Relaxed structures: amorphous Sb40Ge30Te30

A learned potential made each cell by melting and quenching, and DFT then relaxed it at 0 K.

A cell of the glass, with its volume free (30 Ge, 40 Sb and 30 Te atoms), relaxed in r2SCAN+rVV10:
100
Lattice="14.6543 0 0 0 14.6543 0 0 0 14.6543" pbc="T T T"
Te 1.979 9 0.078
Ge 11.653 12.879 0.234
Sb 10.209 8.215 0.396
Sb 7.42 4.55 0.564
Sb 3.552 12.054 0.743
Sb 9.035 1.449 1.155
Te 3.424 3.689 1.312
Ge 13.604 12.035 1.622
Ge 7.902 12.015 1.716
Te 4.643 14.556 1.654
Sb 5.077 8.843 1.808
Ge 9.837 13.605 1.795
Te 0.909 0.469 1.917
Te 14.546 5.479 2.015
Ge 9.17 9.927 2.211
Te 11.408 2.566 2.287
Te 13.248 9.618 2.606
Ge 8.267 6.045 2.666
Te 10.818 6.701 2.709
Ge 7.434 8.345 3.019
Sb 1.374 7.653 3.087
Ge 0.984 3.173 3.345
Sb 7.082 2.077 3.405
Sb 4.111 6.7 3.507
Ge 4.539 10.432 3.905
Sb 6.352 12.479 3.925
Te 2.134 11.523 3.967
Ge 10.815 13.112 4.003
Te 13.469 13.275 4.045
Ge 7.937 4.343 4.467
Sb 10.261 10.585 4.642
Ge 11.168 2.168 4.842
Ge 0.774 6.347 5.336
Sb 13.183 10.578 5.295
Te 2.454 4.304 5.393
Ge 7.056 8.741 5.439
Te 13.732 2.258 5.451
Ge 4.597 8.51 5.538
Ge 10.188 0.09 5.69
Sb 7.522 0.492 5.808
Te 2.645 0.562 5.855
Sb 13.204 5.033 6.048
Sb 5.963 5.226 5.979
Ge 9.703 3.767 6.076
Sb 7.736 11.228 6.14
Ge 2.643 12.63 6.322
Te 1.042 8.47 6.909
Te 11.953 7.864 6.95
Ge 10.213 5.832 7.338
Sb 7.812 7.004 7.322
Ge 4.926 11.825 7.272
Te 0.382 12.288 7.779
Sb 8.434 2.245 7.922
Te 11.363 0.188 7.984
Sb 5.696 3.231 7.99
Sb 3.789 7.737 8.071
Sb 1.266 1.057 8.279
Te 11.001 11.719 8.435
Ge 14.282 4.994 8.539
Sb 2.18 3.844 8.613
Te 5.501 14.052 8.617
Sb 9.66 9.18 8.89
Sb 13.996 7.665 9.158
Sb 4.178 10.307 9.367
Sb 8.638 13.016 9.442
Ge 10.482 5.279 9.735
Ge 2.094 11.98 9.749
Sb 6.306 7.505 9.821
Ge 6.188 4.862 10.079
Sb 12.624 3.675 10.225
Sb 3.168 14.461 10.174
Te 7.669 10.531 10.4
Te 11.069 7.631 10.879
Sb 12.902 11.491 10.939
Sb 8.537 3.872 10.964
Te 2.222 7.235 11.127
Te 13.173 14.288 11.139
Sb 2.126 3.681 11.583
Ge 4.749 4.156 11.971
Te 1.024 11.057 11.969
Te 9.199 13.676 12.175
Te 13.366 5.426 12.321
Ge 3.526 9.471 12.323
Sb 1.695 1.019 12.744
Te 6.037 8.165 12.805
Te 5.918 1.972 12.882
Te 4.892 12.201 12.895
Sb 10.832 11.14 13.016
Sb 10.511 2.054 13.069
Sb 8.969 5.808 13.138
Ge 12.411 0.253 13.607
Ge 2.228 6.668 13.682
Sb 4.94 5.88 14.089
Te 12.744 8.997 14.111
Sb 11.402 4.549 14.235
Sb 6.954 13.625 14.315
Ge 3.797 1.575 14.403
Ge 1.226 4.429 14.427
Sb 14.226 1.963 14.59
Sb 0.899 13.008 14.578

A cell of the glass, with its volume free (30 Ge, 40 Sb and 30 Te atoms), relaxed in r2SCAN+rVV10:
100
Lattice="14.574 0 0 0 14.574 0 0 0 14.574" pbc="T T T"
Te 8.928 11.538 0.174
Ge 6.108 3.104 0.266
Sb 14.067 7.98 0.285
Sb 12.481 10.397 0.322
Te 2.889 10 0.363
Ge 11.265 0.082 0.58
Te 3.642 1.664 0.676
Sb 10.723 2.669 0.803
Sb 6.073 11.268 0.823
Sb 2.672 5.769 0.899
Ge 8.896 14.078 1.137
Sb 10.088 5.979 1.228
Ge 13.28 3.385 1.446
Te 14.517 11.957 1.427
Sb 5.397 5.597 1.897
Ge 5.349 0.196 2.265
Ge 2.55 3.418 2.31
Sb 9.183 8.383 2.706
Ge 11.302 10.013 2.689
Sb 12.726 13.892 2.715
Te 7.241 2.108 2.787
Ge 13.944 7.398 2.89
Ge 2.874 9.342 3.015
Sb 0.37 1.893 3.072
Ge 1.791 7.047 3.099
Te 12.579 5.197 3.344
Te 5.296 8.174 3.391
Ge 8.571 13.267 3.471
Ge 10.803 12.24 3.627
Sb 7.088 11.024 3.652
Te 2.717 12.685 3.653
Te 11.011 1.568 4.123
Sb 4.481 3.958 4.104
Sb 3.467 0.713 4.566
Sb 12.792 9.027 4.717
Te 9.046 4.43 4.984
Ge 4.87 11.871 4.995
Ge 8.954 0.373 5.273
Sb 2.472 5.632 5.301
Sb 10.299 7.42 5.293
Sb 0.593 10.787 5.347
Sb 14.456 3.5 5.45
Sb 7.213 2.355 5.735
Ge 4.331 7.568 5.818
Te 13.951 13.329 5.949
Sb 11.495 11.929 6.193
Te 5.357 14.085 6.422
Te 6.521 6.389 6.682
Te 0.394 7.565 6.717
Te 9.055 9.547 6.708
Sb 3.815 10.067 6.747
Sb 12.222 1.87 6.769
Te 1.681 1.683 6.91
Ge 10.328 3.85 7.268
Sb 10.107 14.125 7.512
Ge 2.943 4.005 7.988
Sb 0.709 9.951 8.132
Te 11.228 6.143 8.183
Ge 7.285 8.348 8.269
Sb 7.586 12.505 8.415
Ge 5.789 10.328 8.542
Sb 2.677 12.927 8.74
Te 8.495 2.857 8.825
Te 0.495 4.962 8.848
Te 12.539 9.949 8.892
Te 3.771 6.808 9.271
Sb 6.106 4.945 9.567
Sb 13.339 2.802 9.667
Ge 12.528 12.687 9.652
Ge 0.281 13.744 9.723
Ge 4.1 0.01 10.299
Sb 3.151 2.503 10.372
Ge 13.017 7.564 10.369
Te 9.191 11.091 10.35
Ge 6.495 13.937 10.41
Ge 9.943 5.971 10.677
Sb 7.539 7.201 10.687
Ge 0.664 1.387 10.815
Te 11.161 0.806 10.955
Sb 4.701 9.794 10.998
Sb 2.004 5.82 11.235
Sb 2.294 11.39 11.187
Te 0.687 8.259 11.67
Ge 8.216 0.504 11.891
Te 10.915 8.262 12.03
Sb 12.523 4.78 12.105
Te 13.713 12.296 12.093
Te 5.255 3.772 12.155
Sb 5.887 12.085 12.299
Ge 9.29 12.804 12.369
Sb 10.111 3.251 12.593
Sb 3.468 13.576 12.724
Ge 11.581 13.662 12.908
Te 0.17 1.23 13.413
Sb 4.233 7.996 13.449
Sb 0.15 4.024 13.823
Te 8.153 5.278 13.793
Ge 11.903 6.68 13.952
Sb 6.781 0.413 14.288
Te 6.769 8.637 14.519

A cell of the glass, with its volume free (30 Ge, 40 Sb and 30 Te atoms), relaxed in r2SCAN+rVV10:
100
Lattice="14.5312 0 0 0 14.5312 0 0 0 14.5312" pbc="T T T"
Sb 2.077 7.159 0.18
Sb 10.539 1.018 0.264
Sb 2.445 12.117 0.267
Te 4.041 9.099 0.464
Sb 11.55 4.721 0.807
Te 6.935 3.035 0.96
Sb 10.329 8.564 1.096
Sb 6.815 10.799 1.377
Sb 14.464 11.042 1.351
Ge 11.403 11.135 1.484
Te 0.407 3.421 1.559
Sb 12.764 7.29 1.744
Te 12.665 14.318 1.737
Sb 3.108 1.697 1.835
Te 5.602 0.042 1.919
Te 6.89 6.323 1.893
Ge 9.571 3.13 2.056
Te 9.054 12.518 2.168
Ge 1.532 7.358 2.746
Sb 4.626 12.074 2.776
Ge 0.451 9.506 3.444
Ge 13.91 1.537 3.481
Ge 8.368 4.846 3.487
Sb 7.019 8.707 3.538
Te 1.668 0.062 3.632
Sb 4.23 3.854 3.581
Ge 9.649 8.437 3.663
Sb 1.076 4.977 3.775
Sb 3.794 7.934 4.044
Te 10.433 1.655 4.093
Sb 7.065 0.653 4.563
Ge 6.692 3.359 4.644
Sb 12.937 5.337 4.728
Ge 10.86 10.085 5.008
Te 2.418 10.189 5.1
Sb 9.962 12.587 5.08
Ge 13.258 9.645 5.196
Sb 9.587 6.31 5.37
Te 6.846 11.293 5.38
Sb 12.719 13.801 5.521
Te 4.585 0.03 5.944
Ge 7.163 7.36 5.93
Sb 3.469 2.973 6.235
Ge 9.558 3.048 6.221
Sb 3.136 6.088 6.171
Sb 14.304 3.219 6.288
Ge 13.537 7.446 6.272
Sb 14.285 11.63 6.636
Ge 5.945 3.771 7.007
Ge 7.641 9.431 7.135
Te 8.52 0.734 7.315
Ge 10.129 9.477 7.282
Ge 5.535 6.185 7.353
Sb 11.851 3.001 7.735
Ge 1.031 7.019 7.655
Sb 6.187 13.036 7.805
Sb 11.627 7.355 8.174
Sb 12.482 0.2 8.317
Te 0.805 0.54 8.275
Te 3.922 11.284 8.343
Ge 0.539 4.722 8.455
Te 10.234 11.705 8.675
Ge 7.024 2.413 8.835
Ge 13.017 11.761 9.065
Sb 1.624 9.039 9.377
Sb 6.27 9.911 9.39
Te 2.837 3.899 9.526
Ge 5.357 7.387 9.498
Ge 9.068 6.13 9.556
Te 5.022 0.596 9.747
Te 9.277 3.447 9.915
Sb 13.182 9.147 9.865
Sb 13.447 3.796 10.39
Ge 0.776 12.593 10.363
Ge 0.821 1.761 10.695
Ge 3.324 13.199 10.813
Ge 3.34 7.66 10.924
Sb 9.024 9.7 10.892
Ge 7.012 6.392 10.991
Te 8.887 14.131 11.198
Te 10.966 6.093 11.544
Sb 5.976 4.024 11.592
Ge 2.589 5.418 11.717
Te 13.814 14.292 11.925
Sb 6.35 0.444 12.284
Sb 11.567 8.925 12.294
Te 1.483 10.774 12.306
Te 2.893 0.979 12.448
Te 0.078 5.504 12.414
Ge 4.513 9.441 12.375
Te 5.261 12.218 12.518
Te 7.144 8.306 12.844
Sb 8.747 11.868 12.831
Sb 8.315 3.136 12.993
Te 12.263 2.7 13.398
Te 11.566 11.872 13.351
Te 4.203 4.625 13.702
Sb 9.264 5.837 13.875
Sb 14.232 8.74 14.155
Sb 0.911 0.161 14.359

A cell of the glass, with its volume free (30 Ge, 40 Sb and 30 Te atoms), relaxed in r2SCAN+rVV10:
100
Lattice="14.5232 0 0 0 14.5232 0 0 0 14.5232" pbc="T T T"
Sb 14.233 2.699 0.254
Sb 3.559 14.282 0.338
Te 4.679 2.986 0.392
Sb 0.68 7.144 0.372
Sb 10.754 7.92 0.485
Sb 4.943 7.961 0.547
Ge 2.721 11.712 0.6
Sb 8.217 0.071 0.993
Te 10.883 11.052 0.955
Ge 0.37 11.257 1.142
Sb 8.305 4.591 1.867
Te 3.257 6.218 2.017
Sb 5.779 13.333 2.004
Te 12.693 0.284 2.139
Sb 1.717 2.945 2.33
Sb 10.693 3.082 2.302
Sb 4.392 10.618 2.344
Sb 12.771 5.057 2.416
Te 0.104 9.125 2.581
Ge 2.352 0.41 2.661
Sb 0.315 13.187 3.035
Sb 9.693 13.446 3.172
Sb 6.82 2.617 3.431
Te 9.01 6.798 3.665
Ge 2.805 8.364 3.688
Te 7.799 11.365 3.872
Sb 4.416 0.046 4.406
Sb 14.322 3.571 4.427
Ge 11.439 6.091 4.494
Ge 12.886 1.276 4.628
Te 11.812 10.327 4.58
Sb 3.18 11.92 4.777
Ge 10.684 2.414 4.897
Sb 8.549 0.858 5.047
Te 1.381 6.382 5.06
Te 5.24 7.94 5.13
Ge 13.98 13.637 5.636
Te 4.087 3.972 5.702
Ge 12.097 8.055 5.802
Ge 9.569 11.094 5.762
Sb 6.838 3.754 6.098
Ge 7.63 6.462 6.152
Sb 5.49 10.846 6.216
Sb 11.656 4.328 6.519
Ge 3.125 1.396 6.592
Ge 14.357 7.727 6.682
Sb 10.279 13.311 7.143
Te 1.67 13.506 7.102
Te 6.282 13.533 7.059
Te 1.019 9.962 7.179
Te 8.588 9.233 7.332
Sb 0.842 2.539 7.408
Sb 12.76 11.776 7.358
Ge 3.931 7.682 7.549
Ge 9.67 5.701 7.7
Sb 2.252 5.003 7.945
Ge 10.864 7.98 7.961
Ge 4.791 0.73 8.412
Te 13.977 6.181 8.75
Te 6.105 6.474 8.78
Te 4.096 10.246 8.757
Sb 7.159 1.88 8.925
Sb 13.222 14.255 8.971
Sb 11.206 2.118 9.071
Ge 12.109 9.84 9.232
Sb 8.582 12.18 9.192
Sb 0.828 1.404 10.127
Te 9.596 4.438 10.069
Sb 0.086 9.345 10.18
Te 3.468 3.357 10.3
Sb 6.426 10.045 10.374
Te 3.698 13.908 10.428
Ge 7.868 14.395 10.611
Te 13.22 3.252 10.728
Sb 6.284 3.905 10.823
Te 9.205 7.946 11.034
Sb 10.645 11.076 11.047
Ge 10.171 0.615 11.117
Ge 11.922 13.389 11.07
Te 3.028 7.215 11.206
Ge 5.683 7.595 11.189
Ge 11.368 6.263 11.375
Sb 0.7 11.822 11.577
Sb 5.79 13.937 12.352
Ge 5.356 11.247 12.467
Ge 3.601 4.744 12.704
Ge 2.889 10.792 12.871
Te 0.874 4.691 12.988
Te 13.129 8.522 13.024
Te 0.562 0.375 13.311
Te 6.954 2.561 13.404
Sb 6.709 6.337 13.415
Ge 12.586 13.892 13.422
Te 10.778 1.453 13.507
Ge 2.747 8.432 13.527
Ge 8.505 8.377 13.533
Ge 13.216 11.266 13.749
Sb 9.135 12.435 13.705
Te 10.695 5.317 13.768
Sb 7.102 10.503 14.443

A cell of the glass, with its volume free (30 Ge, 40 Sb and 30 Te atoms), relaxed in r2SCAN+rVV10:
100
Lattice="14.5379 0 0 0 14.5379 0 0 0 14.5379" pbc="T T T"
Ge 0.112 12.117 0.175
Sb 1.269 5.228 0.391
Te 3.087 9.826 0.439
Sb 7.684 3.321 0.454
Sb 8.283 13.649 0.584
Ge 10.784 10.426 0.934
Sb 10.33 4.456 0.991
Sb 4.886 7.787 1.435
Sb 10.891 13.022 1.787
Sb 8.982 8.545 1.898
Te 0.736 1.978 2.106
Sb 10.902 1.846 2.177
Sb 6.824 5.331 2.354
Ge 0.962 12.565 2.388
Sb 4.282 3.9 2.503
Te 14.337 8.689 2.477
Sb 8.059 1.315 2.584
Sb 2.679 6.337 2.682
Ge 1.889 10.327 2.711
Sb 4.82 0.58 2.815
Ge 2.187 0.046 3.173
Te 5.411 12.35 3.576
Ge 7.366 9.917 3.693
Ge 12.275 10.152 3.67
Te 13.157 5.074 3.805
Te 10.801 7.373 3.751
Te 13.436 12.642 3.955
Ge 0.253 3.135 4.39
Sb 8.28 4.038 4.48
Ge 11.34 3.271 4.747
Te 9.344 11.407 4.807
Sb 3.319 9.955 4.93
Ge 9.201 6.426 5.605
Te 5.218 6.692 5.556
Ge 7.356 8.181 5.552
Sb 5.118 1.058 5.656
Sb 1.386 14.412 5.708
Te 13.208 1.564 5.771
Te 2.34 3.814 5.818
Te 9.45 0.374 6
Te 12.905 9.115 6.111
Ge 5.741 13.043 6.191
Te 1.567 8.071 6.252
Ge 1.928 11.883 6.252
Sb 6.313 3.572 6.58
Ge 8.172 12.759 6.812
Ge 2.949 1.531 7.208
Ge 10.631 3.69 7.295
Sb 13.586 5.697 7.38
Ge 14.471 10.83 7.398
Ge 3.759 7.64 7.595
Te 12.293 12.548 7.595
Sb 10.544 10.221 7.71
Ge 3.931 12.001 7.695
Sb 8.433 2.18 7.935
Sb 10.723 6.266 7.882
Te 7.182 9.448 7.911
Ge 14.226 3.095 8.058
Ge 4.655 9.752 8.604
Sb 6.246 0.41 9.028
Te 7.557 5.723 9.065
Te 11.888 2.538 9.319
Ge 4.789 2.736 9.42
Sb 8.787 12.02 9.402
Te 0.391 14.312 9.431
Te 3.3 5.943 9.58
Te 1.108 10.058 9.667
Te 11.854 9.003 9.997
Sb 11.177 13.613 10.003
Te 4.045 13.174 10.128
Sb 13.919 6.092 10.26
Te 0.877 3.714 10.884
Ge 6.646 3.997 10.883
Sb 7.392 7.912 11.029
Ge 0.47 12.229 11.026
Ge 3.561 1.185 11.15
Sb 3.883 9.827 11.221
Sb 11.354 5.084 11.292
Te 8.795 2.393 11.476
Sb 7.57 14.363 11.533
Sb 13.902 1.387 11.675
Ge 9.896 8.755 11.726
Ge 3.532 7.267 11.903
Sb 12.399 11.791 11.94
Ge 5.876 11.35 12.262
Sb 7.345 5.713 12.885
Te 1.126 7.274 12.997
Te 5.35 0.726 13.136
Sb 9.522 11.014 13.126
Ge 1.85 12.801 13.062
Sb 1.768 0.917 13.191
Te 11.17 7.184 13.355
Te 12.355 3.699 13.575
Ge 4.886 6.255 13.722
Sb 10.193 0.895 13.909
Te 7.096 9.552 13.87
Sb 12.684 13.817 14.015
Sb 3.724 3.915 14.182
Sb 4.328 12.518 14.222
Sb 13.295 9.757 14.449

A cell of the glass, with its volume free (30 Ge, 40 Sb and 30 Te atoms), relaxed in r2SCAN+rVV10:
100
Lattice="14.6484 0 0 0 14.6484 0 0 0 14.6484" pbc="T T T"
Sb 0.306 0.538 0.212
Te 10.215 2.189 0.224
Sb 10.309 7.54 0.231
Ge 5.399 11.399 0.282
Sb 5.51 8.679 0.437
Te 3.104 12.595 0.511
Ge 11.922 12.683 0.543
Te 5.562 1.562 0.624
Sb 7.704 14.331 0.743
Ge 13.52 10.865 1.14
Te 1.857 8.211 1.462
Sb 12.38 5.193 1.587
Sb 9.695 11.716 1.648
Ge 6.925 3.59 1.653
Sb 12.59 0.217 1.861
Sb 11.398 9.404 2.163
Sb 14.437 3.517 2.531
Te 6.38 12.488 2.526
Ge 9.12 2.796 2.567
Sb 0.79 11.597 2.862
Sb 14.045 7.649 3.017
Te 8.716 6.43 3.138
Sb 4.39 0.266 3.308
Sb 6.343 8.671 3.293
Te 3.279 2.995 3.631
Ge 5.614 4.19 3.733
Sb 8.927 0.372 3.786
Ge 13.728 13.381 3.823
Te 1.31 5.682 3.922
Ge 10.458 4.424 3.977
Te 4.331 10.514 4.382
Te 5.018 6.585 4.633
Ge 0.286 9.655 4.582
Sb 12.826 2.567 4.697
Sb 9.881 8.454 4.666
Sb 0.517 0.718 4.819
Ge 6.524 0.648 4.963
Te 11.728 12.221 5.097
Te 11.977 6.768 5.526
Te 2.947 13.533 5.47
Ge 6.765 3.041 5.631
Sb 2.513 8.793 5.714
Te 8.49 11.36 5.871
Sb 10.167 1.249 6.317
Ge 13.431 10.593 6.253
Sb 9.154 3.902 6.364
Ge 14.134 3.586 6.796
Sb 1.289 5.588 6.781
Sb 6.488 13.256 6.804
Ge 3.534 1.128 6.976
Ge 12.471 8.626 7.383
Sb 6.616 9.765 7.363
Te 8.489 7.64 7.488
Sb 0.833 1.402 7.586
Te 0.469 12.096 7.641
Sb 2.83 10.621 7.905
Ge 8.37 0.099 8.026
Te 5.384 3.474 7.953
Ge 14.457 7.386 8.176
Te 12.481 14.015 8.356
Te 12.25 3.922 8.564
Ge 10.459 8.853 8.84
Te 4.493 14.359 9.074
Ge 6.53 1.37 9.228
Te 4.585 7.433 9.198
Ge 10.143 13.53 9.436
Sb 1.329 8.907 9.774
Ge 13.954 1.074 9.857
Sb 6.66 5.51 9.892
Te 7.131 11.074 9.851
Ge 9.767 11.069 9.864
Sb 13.688 5.755 10.148
Sb 1.762 4.697 10.207
Te 13.856 10.479 10.61
Sb 1.2 13.891 10.618
Te 9.118 3.41 10.779
Sb 10.43 6.986 10.772
Te 7.788 7.791 11.656
Te 3.565 10.713 11.666
Sb 6.984 1.889 11.811
Te 10.399 14.569 11.842
Ge 4.415 8.072 11.889
Sb 1.776 7.033 12.011
Te 2.937 0.996 12.165
Sb 5.299 4.191 12.178
Ge 10.662 10.825 12.183
Ge 1.416 3.075 12.332
Sb 11.929 8.535 12.64
Ge 12.106 12.759 12.755
Te 13.595 2.223 12.908
Ge 14.615 13.225 12.858
Sb 6.868 12.728 13.095
Sb 9.737 4.55 13.355
Ge 1.628 11.369 13.386
Sb 13.729 5.311 13.778
Ge 8.852 11.106 13.815
Ge 8.055 8.825 14.123
Sb 0.191 9.21 14.067
Sb 7.053 5.341 14.198
Te 1.822 4.719 14.389
